Relaxed point defects in Ag2InGaSe4 (I-4)

Each is one defect in a periodic cell, named by the atoms that it adds and removes. Nearby atoms may have rearranged, and its site needn't be the most stable one. Unless it was free, the lattice is the bulk crystal's, which may come from another functional.

Se in place of one Ga atom (Ag12Ga5In6Se25, charge +1), relaxed in r2SCAN+rVV10:
48
Lattice="3.0243 -9.0729 -5.6871 3.0243 9.0729 -5.6871 9.0729 -3.0243 5.6871" pbc="T T T"
Ag 6.039 0.032 -11.349
Ag 6.022 -2.984 -8.475
Ag 6.033 3.027 -8.499
Se 4.448 -4.644 -7.181
Se 7.693 -1.422 -7.173
Se 4.447 1.409 -7.152
In 6.002 -6.057 -5.668
Ag 9.071 -3.06 -5.652
In 6.025 -0.066 -5.733
Ag 9.071 3.003 -5.686
Se 4.544 4.576 -4.276
Se 4.625 -7.646 -4.161
Se 7.453 -4.488 -4.196
Se 13.522 -4.429 -4.177
Se 4.64 -1.615 -4.191
Se 10.731 -1.628 -4.228
Se 7.561 1.46 -4.227
Ga 6.054 -3.047 -2.863
Ag 2.934 -0.055 -2.9
Se 6.042 2.991 -2.878
Ga 6.053 -9.067 -2.847
Ag 9.08 -6.05 -2.81
Ga 12.107 -3.026 -2.827
Ag 9.159 -0.1 -2.8
Se 10.694 -10.448 -1.489
Se 7.477 -7.671 -1.491
Se 4.627 -4.435 -1.492
Se 10.68 -4.429 -1.49
Se 1.371 -1.605 -1.487
Se 7.463 -1.634 -1.505
Se 10.647 1.642 -1.516
Se 7.57 4.538 -1.476
Se 4.522 1.47 -1.445
In 3.049 -2.966 -0.069
In 9.089 -9.057 -0.007
Ag 12.091 -6.056 0.008
In 9.071 -3.031 -0.021
Ag 6.082 -0.019 0.034
Ag 12.061 0.033 -0.021
In 9.109 3.037 0.031
Se 10.482 -7.479 1.506
Se 7.665 -4.626 1.467
Se 4.425 -1.421 1.492
Se 10.463 -1.414 1.462
Se 7.67 1.452 1.491
Ga 9.067 -6.046 2.818
Ag 6.127 -2.962 2.803
Ga 9.078 0.01 2.824

Ag in place of one Se atom (Ag13Ga6In6Se23, charge +1), relaxed in r2SCAN+rVV10:
48
Lattice="3.0243 -9.0729 -5.6871 3.0243 9.0729 -5.6871 9.0729 -3.0243 5.6871" pbc="T T T"
Ag 6.058 -0.01 -11.357
Ag 6.061 -3.036 -8.512
Ga 8.998 -0.06 -8.546
Ag 5.984 2.974 -8.542
Se 4.445 -4.653 -7.176
Se 7.575 -1.36 -7.133
Se 4.486 1.375 -7.103
In 6.056 -6.061 -5.708
Ag 3.056 -2.99 -5.683
Ag 9.009 -3.013 -5.727
In 12.151 -0.049 -5.661
In 6.271 0.252 -5.459
Se 4.738 -1.551 -4.273
Se 4.582 4.425 -4.272
Se 4.641 -7.64 -4.203
Se 7.468 -4.483 -4.193
Se 13.512 -4.489 -4.203
Se 10.762 -1.721 -4.242
Ag 7.954 1.815 -3.991
Ga 6.029 -3.024 -2.901
Ag 3.018 -0.065 -2.929
Ga 5.95 3.005 -2.909
Ga 12.163 -3.081 -2.766
Ag 8.986 6.087 -2.778
Ag 9.003 -6.084 -2.745
Ag 9.298 -0.312 -2.659
Se 4.582 -4.442 -1.551
Se 10.544 1.673 -1.589
Se 7.392 4.385 -1.551
Se 10.683 -10.504 -1.504
Se 7.457 -7.803 -1.469
Se 10.637 -4.44 -1.472
Se 1.398 -1.629 -1.517
Se 7.405 -1.61 -1.481
Se 4.596 1.572 -1.55
Ag 6.369 -5.831 -0.312
Ag 11.991 0.002 -0.122
In 3.003 -3.033 -0.038
In 9.054 -3 -0.002
Ag 5.998 0.03 0.034
In 8.989 3.04 0.03
Se 10.479 -7.459 1.476
Se 7.618 -4.569 1.532
Se 4.383 -1.442 1.474
Se 10.468 -1.415 1.483
Se 7.62 1.431 1.527
Ga 9.064 -6.043 2.799
Ga 9.064 0.001 2.839

Ag in place of one Se atom (Ag13Ga6In6Se23, charge -1), relaxed in r2SCAN+rVV10:
48
Lattice="3.0243 -9.0729 -5.6871 3.0243 9.0729 -5.6871 9.0729 -3.0243 5.6871" pbc="T T T"
Ag 6.055 0.015 -11.346
Ag 5.936 -3.387 -8.752
Ga 9.025 -0.152 -8.629
Ag 5.894 2.863 -8.407
Se 7.495 -1.571 -7.517
Se 4.341 -4.64 -7.114
Se 4.427 1.263 -6.975
In 6.039 -6.065 -5.723
In 12.118 -0.051 -5.659
In 5.994 6.058 -5.718
Ag 8.715 -2.74 -5.589
In 6.55 0.07 -5.615
Se 4.748 -1.565 -4.302
Se 4.759 4.35 -4.28
Se 4.646 -7.628 -4.167
Se 10.76 -1.723 -4.221
Se 7.418 -4.49 -4.15
Se 13.544 -4.483 -4.145
Ag 7.998 1.631 -4.029
Ga 5.959 -3.038 -2.894
Ag 3.161 -0.007 -2.89
Ag 9.007 -6.144 -2.793
Ga 6.451 3.112 -2.844
Ag 8.944 6.037 -2.782
Ga 12.162 -3.07 -2.74
Ag 9.357 -0.342 -2.575
Se 1.417 -1.573 -1.555
Se 4.623 1.808 -1.632
Se 10.656 -10.501 -1.52
Se 7.429 -7.842 -1.503
Se 4.543 -4.458 -1.537
Se 10.584 -4.451 -1.488
Se 7.377 -1.618 -1.473
Se 10.538 1.72 -1.521
Se 7.342 4.728 -1.205
Ag 6.306 -5.888 -0.296
Ag 12.033 0.084 -0.08
Ag 5.958 0.194 -0.131
In 9.04 -2.983 0.008
In 8.97 3.18 0.022
Ag 12.036 -5.968 0.094
Se 4.486 -1.416 1.359
Se 10.458 -7.509 1.539
Se 7.615 -4.587 1.517
Se 10.477 -1.411 1.496
Se 7.655 1.435 1.462
Ga 9.052 -6.036 2.828
Ga 9.05 0.003 2.834

Ag in place of one Ga atom (Ag13Ga5In6Se24, charge -2), relaxed in r2SCAN+rVV10:
48
Lattice="3.0243 -9.0729 -5.6871 3.0243 9.0729 -5.6871 9.0729 -3.0243 5.6871" pbc="T T T"
Ag 6.064 -0.004 -11.335
Ag 6.088 -3.14 -8.567
Ga 9.073 -0.073 -8.535
Ag 5.977 3.067 -8.419
Se 7.677 -1.505 -7.203
Se 4.466 -4.66 -7.124
Se 4.444 1.374 -7.098
In 6.023 -6.179 -5.653
Ag 3.025 -3.003 -5.681
In 6.178 -0.013 -5.705
In 5.902 6.065 -5.706
Ag 9.094 -3.013 -5.562
Se 7.584 1.528 -4.314
Se 4.585 4.45 -4.316
Se 7.389 -4.467 -4.195
Se 4.665 -1.569 -4.229
Se 10.772 -1.573 -4.151
Se 4.578 -7.657 -4.064
Se 13.572 -4.463 -4.107
Ag 9.111 -6.032 -2.927
Ga 6.01 -3.018 -2.855
Ag 9.016 -0.07 -2.893
Ag 3.024 0.012 -2.856
Ga 12.031 3.03 -2.879
Ga 12.158 -3.02 -2.823
Ag 6.107 2.994 -2.788
Se 7.54 -7.713 -1.58
Se 1.358 -1.576 -1.581
Se 10.572 1.655 -1.57
Se 10.737 -10.448 -1.496
Se 4.59 -4.37 -1.471
Se 10.665 -4.413 -1.514
Se 7.439 -1.621 -1.481
Se 4.527 1.508 -1.391
Se 7.561 4.575 -1.376
Ag 6.073 -6.088 -0.118
Ag 12.024 0.083 -0.082
In 9.095 -9.077 -0.025
In 9.065 -3.007 -0.019
In 9.098 3.146 -0.01
Ag 6.013 -0.014 0.081
Se 7.635 -4.619 1.418
Se 7.734 1.435 1.447
Se 10.461 -7.458 1.486
Se 4.395 -1.507 1.495
Se 10.483 -1.408 1.452
Ga 9.121 0.041 2.829
Ag 6.111 -3.015 2.908

Ag in place of one Ga atom (Ag13Ga5In6Se24, charge -1, atomic moments summing to 0.8 μB), relaxed in r2SCAN+rVV10:
48
Lattice="3.0243 -9.0729 -5.6871 3.0243 9.0729 -5.6871 9.0729 -3.0243 5.6871" pbc="T T T"
Ag 6.06 0.002 -11.346
Ag 6.103 -3.132 -8.559
Ga 9.065 -0.059 -8.529
Ag 5.979 3.066 -8.433
Se 7.678 -1.496 -7.185
Se 4.477 -4.658 -7.134
Se 4.446 1.38 -7.107
Ag 3.036 -3.004 -5.685
In 6.156 -0.012 -5.694
In 5.951 6.05 -5.709
In 6.013 -6.162 -5.634
Ag 9.107 -3.034 -5.586
Se 7.575 1.559 -4.304
Se 4.568 4.424 -4.332
Se 7.403 -4.465 -4.197
Se 4.657 -1.564 -4.214
Se 10.757 -1.583 -4.166
Se 4.573 -7.66 -4.073
Se 13.582 -4.458 -4.105
Ag 9.11 -6.04 -2.926
Ga 6.023 -3.014 -2.859
Ag 9.027 -0.049 -2.892
Ga 12.145 -3.027 -2.815
Ag 2.999 0.009 -2.84
Ag 6.072 3.006 -2.792
Se 7.535 -7.707 -1.575
Se 10.58 1.661 -1.556
Se 10.728 -10.449 -1.495
Se 4.608 -4.387 -1.482
Se 10.664 -4.426 -1.512
Se 1.37 -1.598 -1.548
Se 7.449 -1.607 -1.487
Se 4.508 1.517 -1.397
Se 7.576 4.557 -1.404
Ag 6.085 -6.086 -0.119
Ag 11.993 0.06 -0.096
In 9.095 -9.072 -0.023
In 9.068 -3.016 -0.019
In 9.099 3.14 0.017
Ag 6.007 -0.011 0.061
Se 7.638 -4.617 1.432
Se 7.725 1.427 1.444
Se 10.469 -7.458 1.483
Se 4.398 -1.488 1.492
Se 10.481 -1.416 1.465
Ga 9.025 -6.042 2.806
Ga 9.114 0.038 2.838
Ag 6.107 -3.003 2.891

Ag in place of one In atom (Ag13Ga6In5Se24, charge -2), relaxed in r2SCAN+rVV10:
48
Lattice="3.0243 -9.0729 -5.6871 3.0243 9.0729 -5.6871 9.0729 -3.0243 5.6871" pbc="T T T"
Ag 6.029 0.014 -11.314
Ag 6.113 -3.02 -8.527
Ga 9.066 -0.095 -8.549
Ag 5.998 2.997 -8.518
Se 4.448 -4.631 -7.188
Se 7.628 -1.366 -7.221
Se 4.454 1.387 -7.188
In 6.065 -6.047 -5.703
Ag 8.968 -2.992 -5.741
Ag 6.044 -0.001 -5.674
In 12.046 0.008 -5.691
Ag 3.064 2.979 -5.722
In 6.061 5.999 -5.691
Ag 3.053 -2.993 -5.648
Ag 9.078 2.965 -5.606
Se 4.679 -7.637 -4.197
Se 13.48 -4.451 -4.156
Se 7.426 -4.447 -4.181
Se 4.65 -1.601 -4.181
Se 10.643 -1.615 -4.245
Se 7.463 1.563 -4.174
Se 4.671 4.413 -4.195
Ga 5.943 -3.031 -2.857
Ga 6.15 2.994 -2.879
Ag 9.073 -6.035 -2.834
Ga 12.107 -2.93 -2.831
Ag 3.027 -0.063 -2.842
Ag 9.081 0.01 -2.85
Ga 12.1 3.015 -2.831
Ag 9.061 6.04 -2.833
Se 10.663 -10.46 -1.485
Se 7.464 -7.681 -1.536
Se 4.626 -4.506 -1.463
Se 10.685 -4.413 -1.508
Se 7.475 -1.664 -1.518
Se 4.619 1.647 -1.534
Se 10.679 1.626 -1.466
Se 7.462 4.455 -1.452
Se 1.404 -1.635 -1.445
Ag 6.08 0.029 -0.067
In 9.084 -3.024 -0.018
In 9.087 3.061 -0.007
Se 4.476 -1.436 1.419
Se 10.454 -7.468 1.469
Se 7.69 -4.616 1.5
Se 10.481 -1.43 1.503
Se 7.68 1.435 1.478
Ga 9.079 0.005 2.84

Ag in place of one In atom (Ag13Ga6In5Se24, charge -1, atomic moments summing to 0.8 μB), relaxed in r2SCAN+rVV10:
48
Lattice="3.0243 -9.0729 -5.6871 3.0243 9.0729 -5.6871 9.0729 -3.0243 5.6871" pbc="T T T"
Ag 6.035 0.022 -11.325
Ga 9.08 -0.061 -8.563
Ag 6.122 -3.042 -8.536
Ag 5.985 2.993 -8.516
Se 4.452 -4.625 -7.185
Se 7.602 -1.336 -7.243
Se 4.461 1.351 -7.186
Ag 8.959 -2.957 -5.765
In 6.064 -6.039 -5.699
Ag 6.053 0.006 -5.65
In 12.064 -0.001 -5.696
Ag 3.071 2.979 -5.735
In 6.066 6.013 -5.693
Ag 3.045 -3.002 -5.647
Ag 9.068 2.974 -5.631
Se 4.672 -7.627 -4.195
Se 13.5 -4.46 -4.167
Se 7.439 -4.427 -4.193
Se 4.635 -1.594 -4.185
Se 10.651 -1.612 -4.229
Se 7.46 1.587 -4.173
Se 4.68 4.405 -4.2
Ga 5.967 -3.018 -2.858
Ag 9.063 0.013 -2.859
Ag 9.059 -6.034 -2.847
Ga 12.094 -2.987 -2.839
Ag 3.023 -0.06 -2.834
Ga 6.129 2.996 -2.838
Ga 12.104 3.011 -2.827
Ag 9.073 6.032 -2.844
Se 10.668 -10.468 -1.494
Se 7.469 -7.676 -1.522
Se 4.624 -4.493 -1.48
Se 10.672 -4.433 -1.5
Se 7.479 -1.654 -1.51
Se 4.613 1.635 -1.517
Se 10.669 1.606 -1.478
Se 1.402 -1.637 -1.446
Se 7.465 4.469 -1.446
Ag 6.078 0.022 -0.055
In 9.087 -3.024 -0.005
In 9.08 3.049 0.007
Se 4.474 -1.439 1.437
Se 10.464 -7.483 1.484
Se 7.69 -4.634 1.492
Se 10.491 -1.426 1.501
Se 7.674 1.431 1.485
Ga 9.083 0.009 2.843

Ga in place of one Se atom (Ag12Ga7In6Se23, charge +1), relaxed in r2SCAN+rVV10:
48
Lattice="3.0243 -9.0729 -5.6871 3.0243 9.0729 -5.6871 9.0729 -3.0243 5.6871" pbc="T T T"
Ag 5.97 -3.306 -8.713
Ga 9.033 -0.109 -8.616
Ag 5.959 2.908 -8.459
Se 7.568 -1.583 -7.431
Se 4.405 -4.659 -7.136
Se 4.43 1.327 -7.044
Ag 3.046 -9.062 -5.672
In 6.075 -6.072 -5.722
In 6.323 -0.058 -5.735
In 12.156 -0.042 -5.651
Ag 8.834 -2.816 -5.554
Se 4.715 -1.593 -4.266
Se 4.763 4.345 -4.283
Se 4.659 -7.634 -4.193
Se 13.549 -4.465 -4.165
Se 10.748 -1.654 -4.185
Ga 7.633 1.668 -4.156
Se 7.459 -4.517 -4.15
Ga 6.013 -3.065 -2.892
Ag 3.09 -0.015 -2.9
Ga 12.143 -3.074 -2.771
Ag 9.183 -0.084 -2.778
Ag 9.011 6.055 -2.811
Ag 8.991 -6.167 -2.725
Ga 6.274 3.209 -2.723
Se 7.423 -1.574 -1.555
Se 4.672 1.717 -1.624
Se 10.671 -10.5 -1.503
Se 4.596 -4.483 -1.496
Se 10.604 -4.45 -1.502
Se 1.432 -1.594 -1.527
Se 10.568 1.706 -1.535
Se 7.391 -7.827 -1.426
Se 7.436 4.674 -1.25
Ag 6.222 -5.978 -0.113
Ag 6.012 0.104 -0.084
Ag 12.018 0.066 -0.054
Ag 12.064 -5.999 0.021
In 3.023 -3.002 -0.032
In 9.064 -2.957 -0.036
In 9.005 3.103 0.075
Se 4.484 -1.415 1.41
Se 10.496 -7.486 1.522
Se 7.649 -4.566 1.51
Se 10.472 -1.407 1.496
Se 7.628 1.429 1.51
Ga 9.085 -6.028 2.811
Ga 9.052 0.002 2.85

Ga in place of one Se atom (Ag12Ga7In6Se23, charge +3), relaxed in r2SCAN+rVV10:
48
Lattice="3.0243 -9.0729 -5.6871 3.0243 9.0729 -5.6871 9.0729 -3.0243 5.6871" pbc="T T T"
Ga 8.975 0.002 -8.551
Ag 6.039 -2.89 -8.377
Se 4.45 1.297 -7.316
Se 4.448 -4.625 -7.148
Se 7.846 -1.51 -7.027
In 5.545 -0.759 -6.231
Ag 9.224 -3.571 -5.93
Ag 3.106 -2.916 -5.665
In 6.057 6.035 -5.677
Ag 3.078 8.924 -5.694
In 5.857 -6.134 -5.576
Se 10.61 -1.777 -4.458
Se 7.377 -4.452 -4.283
Se 4.467 4.49 -4.266
Se 13.477 -4.492 -4.215
Se 4.451 -7.681 -4.09
Se 4.558 -1.491 -4.005
Ga 8.559 1.967 -3.75
Ga 11.986 -3.052 -2.958
Ga 6.04 -3.032 -2.869
Ag 2.954 -5.893 -2.821
Ag 8.924 -5.943 -2.781
Ag 2.899 0.254 -2.754
Ag 9.376 -0.323 -2.73
Ga 5.516 3.585 -2.367
Se 7.768 4.196 -1.886
Se 10.699 1.623 -1.554
Se 7.482 -7.753 -1.53
Se 10.642 -4.433 -1.496
Se 1.507 -1.632 -1.539
Se 7.454 -1.579 -1.538
Se 10.777 -10.49 -1.43
Se 4.664 -4.464 -1.438
Se 4.615 1.674 -1.356
Ag 6.417 -5.888 -0.17
Ag 12.1 -0.176 -0.119
In 9.102 -9.127 -0.034
In 9.069 -2.983 -0.031
Ag 6.133 -0.024 0.058
In 9.08 2.905 0.078
Se 10.452 -7.449 1.413
Se 4.348 -1.344 1.428
Se 10.405 -1.335 1.461
Se 7.664 -4.503 1.597
Se 7.564 1.492 1.582
Ga 9.143 -6.006 2.793
Ag 6.044 -2.691 2.807
Ga 9.03 0.068 2.865

Ga in place of one Se atom (Ag12Ga7In6Se23, charge -1), relaxed in r2SCAN+rVV10:
48
Lattice="3.0243 -9.0729 -5.6871 3.0243 9.0729 -5.6871 9.0729 -3.0243 5.6871" pbc="T T T"
Ag 6.025 -3.162 -8.582
Ga 9.012 -0.101 -8.561
Ag 5.973 3.026 -8.365
Se 7.479 -1.387 -7.282
Se 4.385 -4.648 -7.157
Se 4.41 1.337 -7.089
In 5.979 -6.076 -5.66
Ag 8.796 -2.892 -5.687
In 6.019 5.981 -5.672
In 6.192 0.135 -5.441
Se 10.752 -1.723 -4.316
Se 7.39 -4.474 -4.159
Se 13.533 -4.48 -4.179
Se 4.6 -1.677 -4.214
Se 4.676 4.378 -4.192
Se 4.587 -7.63 -4.12
Ga 7.873 1.682 -4.097
Ag 9.116 -6.039 -2.912
Ag 9.356 -0.079 -2.889
Ag 3.061 -0.02 -2.86
Ga 6.187 2.913 -2.856
Ga 5.973 -3.051 -2.831
Ga 12.148 -3.035 -2.829
Ag 8.98 6.002 -2.771
Se 7.565 -7.778 -1.641
Se 7.475 -1.514 -1.627
Se 10.696 -10.518 -1.536
Se 10.628 -4.399 -1.515
Se 1.448 -1.64 -1.501
Se 4.545 1.666 -1.487
Se 10.614 1.74 -1.5
Se 4.701 -4.522 -1.356
Se 7.33 4.557 -1.355
In 9.079 -2.896 -0.068
Ag 5.995 0.022 -0.056
Ag 12.083 0.1 -0.096
In 9.102 -9.112 -0.034
Ag 6.361 -6.17 -0.027
Ag 12.005 -6.049 -0.004
Ag 0.034 -0.008 0.012
In 8.989 3.151 -0.001
Se 4.42 -1.457 1.443
Se 7.682 1.402 1.431
Se 10.446 -7.511 1.522
Se 7.7 -4.505 1.469
Se 10.527 -1.388 1.463
Ga 9.066 -6.002 2.803
Ga 9.08 -0.009 2.812

Ga in place of one Se atom (Ag12Ga7In6Se23, charge -3), relaxed in r2SCAN+rVV10:
48
Lattice="3.0243 -9.0729 -5.6871 3.0243 9.0729 -5.6871 9.0729 -3.0243 5.6871" pbc="T T T"
Ag 5.99 2.965 -8.606
Ag 5.877 -3.184 -8.423
Se 7.67 -1.483 -7.344
Se 4.583 1.28 -7.188
Se 4.275 -4.613 -6.943
Ag 8.152 2.597 -6.353
In 6.101 -6.023 -5.711
In 6.666 0.336 -5.683
Ag 8.954 -2.836 -5.516
Ag 3.436 2.846 -5.495
Ag 3.044 -2.653 -5.448
Se 4.699 -7.703 -4.27
Se 4.972 -1.297 -4.294
Se 9.822 3.561 -4.291
Se 13.575 -4.469 -4.183
Se 7.432 -4.448 -4.107
Se 10.781 -1.571 -4.126
Se 4.733 4.617 -4.104
Ga 8.062 1.713 -3.815
Ga 6.135 -9.221 -2.984
Ag 3.037 0.044 -3.011
Ga 11.787 2.889 -2.954
Ga 6.342 3.141 -2.898
Ga 12.137 -3.08 -2.796
Ga 6.117 -2.826 -2.841
Ag 9.157 -5.984 -2.702
Ag 9.166 -0.097 -2.568
Se 1.261 -1.59 -1.769
Se 10.6 -10.52 -1.659
Se 4.444 -4.196 -1.725
Se 7.433 -7.722 -1.599
Se 4.643 1.774 -1.607
Se 10.629 -4.286 -1.399
Se 7.593 -1.774 -1.298
Se 10.873 1.515 -1.18
Se 7.49 4.612 -1.244
Ag 6.135 0.126 -0.229
In 9.059 -9.102 -0.078
In 2.846 -2.886 -0.126
In 9.113 3.033 -0.005
In 8.831 -3.41 0.603
Se 4.537 -1.451 1.286
Se 10.413 -7.438 1.407
Se 10.474 -1.282 1.426
Se 7.665 1.474 1.509
Ag 6.095 -3.247 2.654
Ga 9.123 0.042 2.837
Ag 9.045 -3.008 5.594

Ga in place of one Se atom (Ag12Ga7In6Se23, charge -2, atomic moments summing to 0.6 μB), relaxed in r2SCAN+rVV10:
48
Lattice="3.0243 -9.0729 -5.6871 3.0243 9.0729 -5.6871 9.0729 -3.0243 5.6871" pbc="T T T"
Ag 5.93 -3.189 -8.462
Ag 6.073 2.939 -8.542
Se 7.631 -1.455 -7.33
Se 4.529 1.341 -7.143
Se 4.292 -4.622 -7.001
Ag 8.352 2.485 -6.386
In 6.071 -6.04 -5.708
In 6.602 0.384 -5.689
Ag 8.929 -2.847 -5.561
Ag 3.001 -2.745 -5.51
Ag 3.27 2.844 -5.461
Se 4.91 -1.338 -4.356
Se 4.693 -7.727 -4.261
Se 7.422 -4.452 -4.134
Se 13.543 -4.451 -4.116
Se 10.75 -1.589 -4.146
Se 4.73 4.522 -4.113
Ga 8.149 1.832 -3.858
Ga 6.124 -9.241 -2.97
Ag 3.067 0.002 -2.995
Ga 6.063 -2.851 -2.916
Ga 11.904 2.851 -2.872
Ga 6.339 3.103 -2.847
Ag 9.172 -5.949 -2.748
Ga 12.108 -3.042 -2.748
Ag 9.27 -0.039 -2.621
Se 1.304 -1.613 -1.708
Se 10.603 -10.529 -1.604
Se 7.512 -7.756 -1.648
Se 4.544 -4.262 -1.636
Se 4.621 1.76 -1.617
Se 7.504 -1.577 -1.466
Se 10.573 -4.266 -1.348
Se 7.491 4.641 -1.276
Se 10.813 1.555 -1.153
In 2.867 -2.979 -0.105
Ag 6.018 0.148 -0.117
Ag 12.052 6.023 -0.063
In 9.069 -9.109 -0.037
In 9.075 3.098 0.049
In 8.679 -3.195 0.326
Se 4.504 -1.509 1.314
Se 7.115 -5.337 1.355
Se 10.464 -7.498 1.465
Se 10.387 -1.415 1.476
Se 7.655 1.465 1.509
Ag 6.146 -3.225 2.663
Ga 9.082 0.02 2.856

Ga in place of one Ag atom (Ag11Ga7In6Se24, charge +2), relaxed in r2SCAN+rVV10:
48
Lattice="3.0243 -9.0729 -5.6871 3.0243 9.0729 -5.6871 9.0729 -3.0243 5.6871" pbc="T T T"
Ag 6.054 -3.008 -8.545
Ga 9.051 -0.107 -8.498
Se 4.436 -4.611 -7.2
Se 4.495 1.438 -7.188
Se 7.618 -1.443 -7.13
In 6.056 -6.027 -5.778
In 6.037 0.011 -5.652
Ag 3.05 3.009 -5.673
Ag 9.011 -3.103 -5.626
In 12.042 0.036 -5.628
In 6.079 6.029 -5.61
Se 4.56 -7.746 -4.297
Se 13.596 -4.362 -4.3
Se 4.609 -1.583 -4.181
Se 10.659 -1.615 -4.215
Se 7.468 1.615 -4.203
Se 4.634 4.445 -4.176
Se 7.379 -4.516 -4.149
Ag 3.018 -6.043 -2.906
Ga 11.992 3.05 -2.884
Ag 9.08 -6.055 -2.838
Ga 6.009 -3.013 -2.843
Ga 12.123 -2.93 -2.844
Ag 3.016 -0.018 -2.783
Ag 9.04 -0.012 -2.845
Ga 6.06 3.012 -2.843
Ag 9.085 6.034 -2.791
Se 10.733 -4.433 -1.577
Se 7.457 -7.691 -1.541
Se 4.554 -4.418 -1.521
Se 7.457 -1.63 -1.499
Se 4.642 1.597 -1.485
Se 10.69 1.581 -1.509
Se 7.464 4.43 -1.466
Se 10.764 -10.543 -1.395
Se 1.323 -1.54 -1.392
In 9.104 -3.042 -0.085
In 9.074 2.975 -0.068
Ag 6.036 -6.038 -0.041
Ag 12.093 -6.02 0.004
Ag 6.105 0.025 0.023
Se 7.64 -4.58 1.438
Se 10.459 -7.414 1.499
Se 10.521 -1.488 1.461
Se 4.474 -1.421 1.511
Se 7.724 1.42 1.535
Ga 9.184 -0.031 2.793
Ga 9.07 -3.023 5.682

In in place of one Se atom (Ag12Ga6In7Se23, charge +1), relaxed in r2SCAN+rVV10:
48
Lattice="3.0243 -9.0729 -5.6871 3.0243 9.0729 -5.6871 9.0729 -3.0243 5.6871" pbc="T T T"
Ag 6.037 0.021 -11.35
Ag 5.919 -3.392 -8.797
Ga 9.006 -0.12 -8.655
Ag 5.95 2.885 -8.448
Se 7.51 -1.615 -7.542
Se 4.362 -4.626 -7.13
Se 4.366 1.329 -7.073
In 6.269 -0.096 -5.838
In 6.041 -6.036 -5.726
Ag 8.748 -2.751 -5.604
In 12.158 -0.043 -5.647
Se 4.679 -1.56 -4.283
Se 4.763 4.347 -4.344
Se 4.644 -7.618 -4.203
Se 7.441 -4.48 -4.168
Se 13.528 -4.47 -4.173
Se 10.731 -1.691 -4.24
In 7.738 1.694 -4.224
Ga 5.988 -3.025 -2.923
Ag 3.049 0.018 -2.921
Ga 12.103 -3.092 -2.791
Ag 8.952 6.093 -2.82
Ag 8.895 -6.124 -2.668
Ag 9.311 -0.206 -2.68
Ga 6.229 3.262 -2.705
Se 7.389 -1.548 -1.55
Se 4.626 1.76 -1.636
Se 10.657 -10.493 -1.517
Se 4.582 -4.452 -1.539
Se 10.564 -4.437 -1.489
Se 1.415 -1.567 -1.533
Se 10.525 1.757 -1.547
Se 7.363 -7.871 -1.427
Se 7.394 4.727 -1.238
Ag 6.412 -5.817 -0.298
In 3.024 -2.974 -0.057
Ag 11.972 0.105 -0.098
Ag 6.028 0.199 -0.102
Ag 12.015 -5.987 0.047
In 9.043 -2.913 -0.036
In 8.952 3.133 0.07
Se 4.488 -1.373 1.36
Se 10.469 -7.487 1.544
Se 7.642 -4.512 1.524
Se 10.454 -1.356 1.482
Se 7.589 1.487 1.547
Ga 9.069 -5.999 2.807
Ga 9.025 0.032 2.845

In in place of one Se atom (Ag12Ga6In7Se23, charge +3), relaxed in r2SCAN+rVV10:
48
Lattice="3.0243 -9.0729 -5.6871 3.0243 9.0729 -5.6871 9.0729 -3.0243 5.6871" pbc="T T T"
Ga 8.97 -0.02 -8.569
Ag 6.135 -3.145 -8.533
Se 4.435 1.306 -7.328
Se 4.444 -4.599 -7.121
Se 7.777 -1.571 -7.138
In 5.608 -0.666 -6.187
Ag 9.187 -3.513 -5.909
In 12.15 -0.075 -5.674
In 5.864 -6.106 -5.559
Ag 3.123 -2.882 -5.628
Ag 3.041 8.923 -5.642
Se 10.64 -1.805 -4.427
Se 4.581 4.336 -4.4
Se 13.505 -4.562 -4.173
Se 7.402 -4.448 -4.248
Se 4.464 -7.673 -4.087
Se 4.591 -1.441 -4
In 8.311 1.871 -3.948
Ga 12.009 -3.118 -2.946
Ga 6.064 -2.997 -2.873
Ag 2.939 -5.902 -2.818
Ag 8.87 -5.948 -2.661
Ag 2.904 0.257 -2.721
Ag 9.479 -0.387 -2.636
Ga 5.515 3.615 -2.371
Se 7.741 4.265 -1.84
Se 10.66 1.66 -1.554
Se 7.466 -7.826 -1.491
Se 4.667 -4.431 -1.487
Se 10.631 -4.431 -1.454
Se 1.481 -1.611 -1.525
Se 7.46 -1.552 -1.511
Se 10.786 -10.489 -1.414
Se 4.612 1.705 -1.349
Ag 6.558 -5.766 -0.342
Ag 11.971 -0.208 -0.206
In 3.048 -3.016 -0.021
In 9.069 -2.955 0.004
Ag 6.141 0.029 0.07
In 9.038 2.924 0.085
Se 10.455 -7.427 1.425
Se 4.364 -1.347 1.42
Se 10.405 -1.321 1.507
Se 7.655 -4.5 1.588
Se 7.541 1.527 1.632
Ga 9.127 -5.997 2.801
Ag 6.074 -2.688 2.795
Ga 9.021 0.095 2.892

In in place of one Se atom (Ag12Ga6In7Se23, charge -1), relaxed in r2SCAN+rVV10:
48
Lattice="3.0243 -9.0729 -5.6871 3.0243 9.0729 -5.6871 9.0729 -3.0243 5.6871" pbc="T T T"
Ag 6.04 -0.012 -11.345
Ag 6.081 -3.307 -8.617
Ga 8.99 -0.119 -8.591
Ag 5.939 2.971 -8.407
Se 7.428 -1.404 -7.358
Se 4.358 -4.629 -7.14
Se 4.376 1.35 -7.073
In 5.978 -6.061 -5.676
Ag 8.735 -2.837 -5.708
In 12.081 -0.043 -5.704
In 5.991 5.996 -5.684
In 6.223 0.16 -5.482
Se 10.747 -1.771 -4.314
Se 7.388 -4.458 -4.165
Se 4.613 -1.637 -4.241
Se 4.738 4.3 -4.246
Se 4.59 -7.633 -4.148
Se 13.565 -4.518 -4.123
In 8.222 1.653 -4.12
Ag 9.106 -6.01 -2.9
Ga 5.963 -3.024 -2.862
Ag 3.056 -0.032 -2.855
Ga 12.165 -3.06 -2.813
Ga 6.28 2.887 -2.834
Ag 8.967 6 -2.75
Ag 9.521 -0.313 -2.595
Se 7.57 -7.813 -1.692
Se 7.425 -1.528 -1.553
Se 10.672 -10.511 -1.515
Se 4.627 -4.481 -1.456
Se 10.624 -4.399 -1.487
Se 1.416 -1.624 -1.506
Se 4.534 1.694 -1.518
Se 10.58 1.785 -1.467
Se 7.315 4.591 -1.31
Ag 6.481 -5.932 -0.326
Ag 12.013 0.112 -0.098
Ag 11.99 -6.04 0.048
In 9.083 -2.891 -0.036
Ag 5.928 0.075 -0.04
In 8.959 3.189 0.058
Se 4.415 -1.476 1.435
Se 7.659 1.407 1.444
Se 10.413 -7.518 1.524
Se 7.686 -4.494 1.475
Se 10.515 -1.377 1.5
Ga 9.048 -6.004 2.803
Ga 9.055 0.003 2.837
